Relaxed structures from a DFT study of these cases:
- interstitial B in TaN (P-6m2)
- a neutral N vacancy in TaN (P-6m2)
- B trapped at a vacancy of N in TaN (P-6m2)
- a neutral Ta vacancy in TaN (P-6m2)
- B trapped at a vacancy of Ta in TaN (P-6m2)
- B migration by the interstitial mechanism in TaN (P-6m2); at rest B takes a site of N and pushes that atom out

They can include metastable forms, forms that only their symmetry keeps from distorting, and reference structures, such as a clean host or a free molecule. Many lattices were held, and may come from another functional. Learned potentials proposed many of the starting structures, and made any amorphous part.

A supercell (1 B, 64 N and 63 Ta atoms), relaxed in r2SCAN:
128
Lattice="0 0 -11.5559 5.8809 -10.1861 0 -5.8809 -10.1861 0" pbc="T T T"
Ta 0.001 -15.289 -11.552
Ta 2.937 -15.279 -11.555
Ta 1.478 -12.73 -11.552
Ta 1.444 -17.849 -11.527
Ta 4.414 -12.698 -11.527
Ta 2.932 -10.184 -11.527
Ta 4.406 -7.636 -11.527
N -1.477 -16.118 -10.108
N 1.476 -16.122 -10.114
N -2.942 -13.588 -10.121
N 0.001 -13.584 -10.117
N 2.937 -13.593 -10.114
N -4.344 -11.077 -10.067
N -1.468 -11.034 -10.12
N 1.456 -11.037 -10.108
N -2.956 -8.495 -10.12
N -0.008 -8.488 -10.116
N 2.929 -8.483 -10.109
N -1.473 -5.942 -10.116
N 1.464 -5.938 -10.116
N -0.004 -3.381 -10.12
N -0.005 -18.595 -10.047
N 4.335 -11.074 -10.048
Ta 0.002 -0.002 -8.78
Ta -1.461 -17.819 -8.664
Ta 1.461 -17.821 -8.667
Ta 0 -15.274 -8.664
Ta -4.401 -12.728 -8.677
Ta -1.466 -12.736 -8.669
Ta 1.465 -12.737 -8.663
Ta 4.4 -12.73 -8.667
Ta -2.941 -10.2 -8.677
Ta -0.004 -10.187 -8.667
Ta 2.938 -10.199 -8.663
Ta -1.473 -7.641 -8.668
Ta 1.467 -7.64 -8.666
Ta -2.941 -5.094 -8.665
Ta -0.003 -5.093 -8.668
Ta 2.938 -5.092 -8.667
N 0.001 -18.682 -7.238
N -1.469 -16.127 -7.218
N 1.471 -16.127 -7.216
N -2.936 -13.585 -7.223
N 0.002 -13.584 -7.218
N 2.939 -13.584 -7.216
N -4.412 -11.036 -7.246
N -1.466 -11.039 -7.222
N 1.469 -11.039 -7.218
N 4.416 -11.034 -7.239
N -2.939 -8.49 -7.22
N -0.001 -8.49 -7.222
N 2.94 -8.489 -7.218
N -1.471 -5.943 -7.221
N 1.469 -5.943 -7.222
N 0 -3.399 -7.22
Ta 0.003 -15.283 -5.775
Ta -1.466 -12.736 -5.779
Ta 1.474 -12.734 -5.775
Ta -5.875 -10.19 -5.819
Ta -2.935 -10.188 -5.792
Ta 0.002 -10.188 -5.779
Ta 2.945 -10.187 -5.786
Ta -4.409 -7.644 -5.783
Ta -1.471 -7.64 -5.779
Ta 1.47 -7.64 -5.78
Ta 4.413 -7.644 -5.786
Ta -2.94 -5.094 -5.775
Ta -0.001 -5.093 -5.779
Ta 2.942 -5.095 -5.779
Ta 1.474 -2.552 -5.792
Ta -1.466 -2.547 -5.783
N -4.398 -11.044 -4.358
N 0.004 -18.688 -4.346
N -1.47 -16.135 -4.329
N 1.473 -16.137 -4.325
N -2.934 -13.588 -4.338
N 0.008 -13.587 -4.329
N 2.949 -13.581 -4.325
N -1.463 -11.039 -4.339
N 1.476 -11.033 -4.33
N 4.424 -11.033 -4.346
N -2.94 -8.489 -4.335
N -0.002 -8.489 -4.333
N 2.939 -8.489 -4.336
N -1.472 -5.942 -4.33
N 1.469 -5.942 -4.333
N -0.001 -3.398 -4.335
Ta 0.004 -15.289 -2.885
Ta -4.39 -12.741 -2.895
Ta -1.456 -12.742 -2.891
Ta 1.481 -12.733 -2.885
Ta -5.817 -10.223 -2.936
Ta -2.924 -10.202 -2.896
Ta 0.002 -10.187 -2.889
Ta 2.932 -10.178 -2.903
Ta -4.415 -7.658 -2.891
Ta -1.476 -7.64 -2.888
Ta 1.46 -7.635 -2.893
Ta 4.398 -7.638 -2.902
Ta -2.94 -5.095 -2.884
Ta -0.004 -5.09 -2.888
Ta 2.941 -5.096 -2.889
Ta -1.458 -2.535 -2.891
N -4.346 -11.076 -1.536
N 2.902 -8.468 -1.461
N -0.061 -18.762 -1.431
N -1.472 -16.143 -1.437
N 1.467 -16.149 -1.434
N -2.938 -13.591 -1.445
N 0.008 -13.588 -1.441
N 2.956 -13.57 -1.434
N -1.463 -11.036 -1.445
N 1.481 -11.028 -1.438
N 4.454 -10.942 -1.43
N -2.968 -8.502 -1.435
N -0.011 -8.486 -1.443
N -1.476 -5.941 -1.442
N 1.461 -5.937 -1.443
N -0.004 -3.369 -1.435
B 5.027 -9.695 -0.848
Ta -4.41 -12.688 -0.005
Ta -1.476 -12.731 -0.002
Ta -2.984 -10.212 -0.006
Ta -0.008 -10.186 0
Ta -1.491 -7.649 0
Ta 1.459 -7.635 0
Ta -0.005 -5.074 0
Ta 2.935 -5.09 0
